Relaxed structures: F-43m AlSb(100) on I4/mmm Sr2TiO4(001)

4 cells of AlSb(100) on 5 of Sr2TiO4(001), with [01-1] along [2-10]; the film is strained by −0.5% and −0.5% in the plane and +0.6% along its normal. The learned potential PET-MAD placed the film on the substrate, for up to three pairs of terminations. DFT then relaxed up to 6 Å on each side of the interface, with the rest of the substrate held and the rest of the film rigid, and the same atoms of each slab alone.

The interface (32 Al, 60 O, 32 Sb, 30 Sr and 15 Ti atoms), relaxed in r2SCAN+rVV10:
169
Lattice="3.8813 7.7626 0 -7.7626 3.8813 0 0 0 56" pbc="T T F"
O -3.888 3.88 7.308
O -0.007 3.88 7.308
O -3.888 7.762 7.308
O -0.007 7.762 7.308
O 3.874 7.762 7.308
Sr -1.936 1.946 7.475
Sr -5.817 5.828 7.475
Sr -1.936 5.828 7.475
Sr 1.946 5.828 7.475
Sr -1.936 9.709 7.475
Ti 0.002 0.004 9.248
Ti -3.879 3.885 9.248
Ti 0.002 3.885 9.248
Ti -3.879 7.767 9.248
Ti 0.002 7.767 9.248
O -3.884 1.941 9.26
O -0.003 1.942 9.26
O -5.825 3.882 9.262
O -1.944 3.882 9.262
O 1.937 3.883 9.262
O -3.884 5.823 9.26
O -0.003 5.823 9.26
O -1.944 7.764 9.262
O 1.937 7.764 9.262
O -3.884 9.704 9.26
Sr -1.939 1.944 11.107
Sr -5.82 5.825 11.107
Sr -1.939 5.825 11.107
Sr 1.942 5.825 11.107
Sr -1.939 9.706 11.107
O -3.886 3.882 11.262
O -0.005 3.882 11.262
O -3.886 7.764 11.262
O -0.005 7.763 11.262
O 3.876 7.763 11.262
O -1.941 1.941 13.575
O -5.822 5.822 13.575
O -1.941 5.822 13.575
O 1.941 5.822 13.575
O -1.941 9.703 13.575
Sr 0 0 13.733
Sr -3.881 3.881 13.733
Sr 0 3.881 13.733
Sr -3.881 7.763 13.733
Sr 0 7.763 13.733
O -3.881 1.941 15.564
Ti -1.941 1.941 15.564
O 0 1.941 15.564
O -5.822 3.881 15.564
O -1.941 3.881 15.564
O 1.941 3.881 15.564
Ti -5.822 5.822 15.564
O -3.881 5.822 15.564
Ti -1.941 5.822 15.564
O 0 5.822 15.564
Ti 1.941 5.822 15.564
O -1.941 7.763 15.564
O 1.941 7.763 15.564
O -3.881 9.703 15.564
Ti -1.941 9.703 15.564
Sr 0 0 17.395
Sr -3.881 3.881 17.395
Sr 0 3.881 17.395
Sr -3.881 7.763 17.395
Sr 0 7.763 17.395
O -1.941 1.941 17.554
O -5.822 5.822 17.554
O -1.941 5.822 17.554
O 1.941 5.822 17.554
O -1.941 9.703 17.554
O -0.034 3.79 19.822
O -3.878 7.76 19.827
O 0.042 7.853 19.821
O -7.701 3.888 19.905
O -3.937 3.88 19.906
Sr -1.939 1.94 20.04
Sr 1.93 5.772 20.028
Sr -5.814 5.922 20.028
Sr -1.928 5.87 20.028
Sr -1.944 9.603 20.027
O 0.003 5.822 21.703
Ti -7.748 3.88 21.755
Ti -3.891 3.882 21.757
O -5.811 7.765 21.79
O -1.945 7.759 21.788
O -0.004 1.91 21.933
O -3.871 1.971 21.927
O -1.982 3.889 21.914
Ti -0.009 3.894 21.88
O -3.886 5.783 21.938
Ti 0.009 7.748 21.877
Ti -3.88 7.762 21.946
O 1.989 7.753 21.915
O -3.868 9.742 21.928
O -5.818 3.882 22.044
O 0.104 4.012 23.696
O -0.097 7.638 23.696
Sr -1.941 1.933 23.809
Sr 1.884 5.789 23.775
Sr -5.871 5.876 23.773
Sr -1.883 5.857 23.783
O -3.876 7.769 23.767
Sr -1.889 9.652 23.764
O -0.051 0.088 24.257
O -3.813 3.777 24.256
Al -3.597 4.067 25.983
Al 3.619 7.549 25.981
Sb -1.014 3.737 26.743
Sb 1.053 7.871 26.753
Sb -5.167 5.935 26.967
Sb -2.493 9.637 26.972
Al 0.032 5.801 28.281
Al -1.913 1.928 28.486
Al -3.827 7.772 28.456
Al -5.777 3.908 28.599
Sb 1.948 4.869 29.956
Sb -1.861 6.769 29.96
Sb 0.007 0.983 30.07
Sb -3.818 2.903 30.07
Al 1.01 2.911 31.565
Al -2.871 4.851 31.565
Al 2.95 6.792 31.565
Al -0.931 8.733 31.565
Sb -0.931 3.881 33.115
Sb -4.812 5.822 33.115
Sb 1.01 7.762 33.115
Sb -2.871 9.703 33.115
Al -1.901 1.94 34.665
Al -5.782 3.881 34.665
Al 0.04 5.822 34.665
Al -3.842 7.762 34.665
Sb 0.04 0.97 36.215
Sb -3.842 2.911 36.215
Sb 1.98 4.851 36.215
Sb -1.901 6.792 36.215
Al 1.01 2.911 37.765
Al -2.871 4.851 37.765
Al 2.95 6.792 37.765
Al -0.931 8.733 37.765
Sb -0.931 3.881 39.315
Sb -4.812 5.822 39.315
Sb 1.01 7.762 39.315
Sb -2.871 9.703 39.315
Al -1.901 1.94 40.865
Al -5.782 3.881 40.865
Al 0.04 5.822 40.865
Al -3.842 7.762 40.865
Sb 0.04 0.97 42.415
Sb -3.842 2.911 42.415
Sb 1.98 4.851 42.415
Sb -1.901 6.792 42.415
Al 1.01 2.911 43.965
Al -2.871 4.851 43.965
Al 2.95 6.792 43.965
Al -0.931 8.733 43.965
Sb -0.894 3.871 45.515
Sb -4.842 5.845 45.51
Sb 0.98 7.785 45.51
Sb -2.835 9.693 45.515
Al -1.905 1.945 47.115
Al -5.782 3.892 47.114
Al 0.04 5.833 47.114
Al -3.845 7.767 47.115
Al 0.997 2.921 47.962
Al -0.944 8.743 47.962
Sb -0.088 0.725 48.706
Sb -3.72 3.164 48.709
Sb 2.102 5.105 48.709
Sb -2.029 6.547 48.706

The strained slab of F-43m AlSb(100) alone (32 Al and 32 Sb atoms), relaxed in r2SCAN+rVV10:
64
Lattice="3.8813 7.7626 0 -7.7626 3.8813 0 0 0 35.84" pbc="T T F"
Sb -0.612 3.72 6.925
Sb -5.125 5.976 6.926
Sb 0.698 7.917 6.925
Sb -2.553 9.542 6.923
Al -2.869 4.846 7.137
Al 2.953 6.787 7.143
Al -1.9 1.938 8.577
Al -5.781 3.877 8.577
Al 0.041 5.82 8.577
Al -3.839 7.76 8.577
Sb 0.036 0.958 10.168
Sb -3.835 2.918 10.168
Sb 1.987 4.859 10.168
Sb -1.904 6.78 10.169
Al 1.012 2.908 11.719
Al -2.869 4.849 11.719
Al 2.953 6.79 11.719
Al -0.929 8.73 11.719
Sb -0.929 3.878 13.269
Sb -4.81 5.819 13.269
Sb 1.012 7.76 13.269
Sb -2.869 9.7 13.269
Al -1.899 1.938 14.819
Al -5.78 3.878 14.819
Al 0.042 5.819 14.819
Al -3.84 7.76 14.819
Sb 0.042 0.968 16.369
Sb -3.84 2.908 16.369
Sb 1.982 4.849 16.369
Sb -1.899 6.79 16.369
Al 1.012 2.908 17.919
Al -2.869 4.849 17.919
Al 2.953 6.79 17.919
Al -0.929 8.73 17.919
Sb -0.929 3.878 19.469
Sb -4.81 5.819 19.469
Sb 1.012 7.76 19.469
Sb -2.869 9.7 19.469
Al -1.899 1.938 21.019
Al -5.78 3.878 21.019
Al 0.042 5.819 21.019
Al -3.84 7.76 21.019
Sb 0.042 0.968 22.569
Sb -3.84 2.908 22.569
Sb 1.982 4.849 22.569
Sb -1.899 6.79 22.569
Al 1.012 2.908 24.119
Al -2.869 4.849 24.119
Al 2.953 6.79 24.119
Al -0.929 8.73 24.119
Sb -0.892 3.869 25.669
Sb -4.84 5.842 25.664
Sb 0.982 7.783 25.664
Sb -2.833 9.691 25.669
Al -1.903 1.943 27.269
Al -5.78 3.89 27.268
Al 0.042 5.83 27.268
Al -3.843 7.764 27.269
Al 0.999 2.919 28.116
Al -0.942 8.741 28.116
Sb -0.086 0.722 28.86
Sb -3.718 3.162 28.863
Sb 2.104 5.102 28.863
Sb -2.026 6.544 28.86

The interface (32 Al, 60 O, 32 Sb, 30 Sr and 15 Ti atoms), relaxed in r2SCAN+rVV10:
169
Lattice="3.8813 7.7626 0 -7.7626 3.8813 0 0 0 60.48" pbc="T T F"
O -3.888 3.88 7.855
O -0.007 3.88 7.855
O -3.888 7.762 7.855
O -0.007 7.762 7.855
O 3.874 7.762 7.855
Sr -1.936 1.946 8.022
Sr -5.817 5.828 8.022
Sr -1.936 5.828 8.022
Sr 1.946 5.828 8.022
Sr -1.936 9.709 8.022
Ti 0.002 0.004 9.795
O -3.884 1.941 9.807
O -0.003 1.942 9.807
O -5.825 3.882 9.809
Ti -3.879 3.885 9.795
O -1.944 3.882 9.809
Ti 0.002 3.885 9.795
O 1.937 3.883 9.809
O -3.884 5.823 9.807
O -0.003 5.823 9.807
Ti -3.879 7.767 9.795
O -1.944 7.764 9.809
Ti 0.002 7.767 9.795
O 1.937 7.764 9.809
O -3.884 9.704 9.807
Sr -1.939 1.944 11.654
Sr -5.82 5.825 11.654
Sr -1.939 5.825 11.654
Sr 1.942 5.825 11.654
Sr -1.939 9.706 11.654
O -3.886 3.882 11.809
O -0.005 3.882 11.809
O -3.886 7.764 11.809
O -0.005 7.763 11.809
O 3.876 7.763 11.809
O -1.941 1.941 14.121
O -5.822 5.822 14.121
O -1.941 5.822 14.121
O 1.941 5.822 14.121
O -1.941 9.703 14.121
Sr 0 0 14.28
Sr -3.881 3.881 14.28
Sr 0 3.881 14.28
Sr -3.881 7.763 14.28
Sr 0 7.763 14.28
O -3.881 1.941 16.111
Ti -1.941 1.941 16.111
O 0 1.941 16.111
O -5.822 3.881 16.111
O -1.941 3.881 16.111
O 1.941 3.881 16.111
Ti -5.822 5.822 16.111
O -3.881 5.822 16.111
Ti -1.941 5.822 16.111
O 0 5.822 16.111
Ti 1.941 5.822 16.111
O -1.941 7.763 16.111
O 1.941 7.763 16.111
O -3.881 9.703 16.111
Ti -1.941 9.703 16.111
Sr 0 0 17.942
Sr -3.881 3.881 17.942
Sr 0 3.881 17.942
Sr -3.881 7.763 17.942
Sr 0 7.763 17.942
O -1.941 1.941 18.101
O -5.822 5.822 18.101
O -1.941 5.822 18.101
O 1.941 5.822 18.101
O -1.941 9.703 18.101
O -3.908 3.89 20.394
O 0.017 3.87 20.397
O -3.874 7.804 20.402
O 0.042 7.755 20.402
O -3.881 11.624 20.399
Sr -1.985 1.988 20.561
Sr -1.929 5.837 20.574
Sr 1.893 5.792 20.564
Sr -5.765 5.881 20.563
Sr -1.888 9.655 20.564
Ti -7.753 3.89 22.236
O 0.012 1.908 22.403
O -3.866 1.952 22.371
O -5.842 3.888 22.443
Ti -3.881 3.892 22.425
O -1.938 3.892 22.381
Ti 0 3.888 22.43
O 1.952 3.903 22.396
O -3.882 5.838 22.385
O 0.01 5.822 22.446
Ti -3.871 7.784 22.436
O -1.924 7.77 22.398
Ti 0.012 7.773 22.464
O 1.988 7.758 22.459
O -3.857 9.74 22.462
Sr -1.945 1.979 24.244
Sr -1.998 5.849 24.243
Sr -5.791 5.856 24.243
O 0.017 3.776 24.307
O -3.865 3.881 24.323
Sr 1.954 5.806 24.261
O -3.875 7.755 24.335
O 0.02 7.852 24.331
Sr -1.911 9.712 24.261
O -7.724 3.881 24.604
Sb -7.696 4.005 26.667
Sb -0.177 5.106 26.949
Al -6.093 4.722 28.728
Al -3.403 10.138 28.739
Al -1.434 4.006 28.847
Al -0.078 6.844 28.834
Sb -3.742 4.533 30.031
Sb -1.785 8.454 30.053
Sb 0.226 2.524 30.209
Sb 2.14 6.471 30.188
Al -2.768 6.491 31.635
Al -0.821 0.643 31.735
Al -4.652 2.592 31.663
Al 1.15 4.525 31.7
Sb -2.737 1.629 33.236
Sb -6.619 3.57 33.236
Sb -0.797 5.51 33.236
Sb -4.678 7.451 33.236
Al -1.767 3.57 34.786
Al -5.649 5.51 34.786
Al 0.173 7.451 34.786
Al -3.708 9.392 34.786
Sb 0.173 2.599 36.336
Sb -3.708 4.54 36.336
Sb 2.114 6.481 36.336
Sb -1.767 8.421 36.336
Al -0.797 0.659 37.886
Al -4.678 2.599 37.886
Al 1.144 4.54 37.886
Al -2.737 6.481 37.886
Sb -2.737 1.629 39.436
Sb -6.619 3.57 39.436
Sb -0.797 5.51 39.436
Sb -4.678 7.451 39.436
Al -1.767 3.57 40.986
Al -5.649 5.51 40.986
Al 0.173 7.451 40.986
Al -3.708 9.392 40.986
Sb 0.173 2.599 42.536
Sb -3.708 4.54 42.536
Sb 2.114 6.481 42.536
Sb -1.767 8.421 42.536
Al -0.797 0.659 44.086
Al -4.678 2.599 44.086
Al 1.144 4.54 44.086
Al -2.737 6.481 44.086
Sb -2.737 1.629 45.636
Sb -6.619 3.57 45.636
Sb -0.797 5.51 45.636
Sb -4.678 7.451 45.636
Al -1.761 3.588 47.17
Al -5.662 5.492 47.186
Al 0.16 7.432 47.186
Al -3.702 9.41 47.17
Sb 0.171 2.624 48.739
Sb -3.691 4.556 48.738
Sb 2.131 6.496 48.738
Sb -1.77 8.446 48.739
Al -1.348 0.958 50.146
Al -4.118 2.343 50.149
Al 1.704 4.284 50.149
Al -3.289 6.78 50.146
Sb -2.806 1.498 52.158
Sb -4.747 7.321 52.158

The strained slab of F-43m AlSb(100) alone (32 Al and 32 Sb atoms), relaxed in r2SCAN+rVV10:
64
Lattice="3.8813 7.7626 0 -7.7626 3.8813 0 0 0 40.32" pbc="T T F"
Sb -6.154 3.57 7.412
Sb -0.6 5.643 7.426
Al -1.089 4.161 9.412
Al -5.512 4.972 9.41
Al 0.293 6.922 9.411
Al -3.008 9.976 9.409
Sb 0.585 2.633 10.834
Sb 2.521 6.5 10.834
Sb -3.303 4.56 10.851
Sb -1.356 8.453 10.851
Al -0.412 0.697 12.407
Al -4.265 2.622 12.423
Al 1.562 4.562 12.418
Al -2.349 6.516 12.414
Sb -2.337 1.655 13.963
Sb -6.219 3.596 13.963
Sb -0.397 5.537 13.963
Sb -4.278 7.478 13.963
Al -1.367 3.596 15.513
Al -5.248 5.537 15.513
Al 0.574 7.478 15.513
Al -3.308 9.418 15.513
Sb 0.574 2.626 17.063
Sb -3.308 4.566 17.063
Sb 2.514 6.507 17.063
Sb -1.367 8.448 17.063
Al -0.397 0.685 18.613
Al -4.278 2.626 18.613
Al 1.544 4.567 18.613
Al -2.337 6.507 18.613
Sb -2.337 1.655 20.163
Sb -6.219 3.596 20.163
Sb -0.397 5.537 20.163
Sb -4.278 7.478 20.163
Al -1.367 3.596 21.713
Al -5.248 5.537 21.713
Al 0.574 7.478 21.713
Al -3.308 9.418 21.713
Sb 0.574 2.626 23.263
Sb -3.308 4.566 23.263
Sb 2.514 6.507 23.263
Sb -1.367 8.448 23.263
Al -0.397 0.685 24.813
Al -4.278 2.626 24.813
Al 1.544 4.567 24.813
Al -2.337 6.507 24.813
Sb -2.337 1.655 26.363
Sb -6.219 3.596 26.363
Sb -0.397 5.537 26.363
Sb -4.278 7.478 26.363
Al -1.361 3.615 27.897
Al -5.262 5.518 27.913
Al 0.56 7.459 27.913
Al -3.302 9.437 27.897
Sb 0.571 2.651 29.466
Sb -3.29 4.582 29.465
Sb 2.532 6.523 29.465
Sb -1.37 8.473 29.466
Al -0.948 0.985 30.873
Al -3.718 2.37 30.877
Al 2.104 4.311 30.877
Al -2.888 6.806 30.873
Sb -2.406 1.525 32.886
Sb -4.347 7.347 32.886
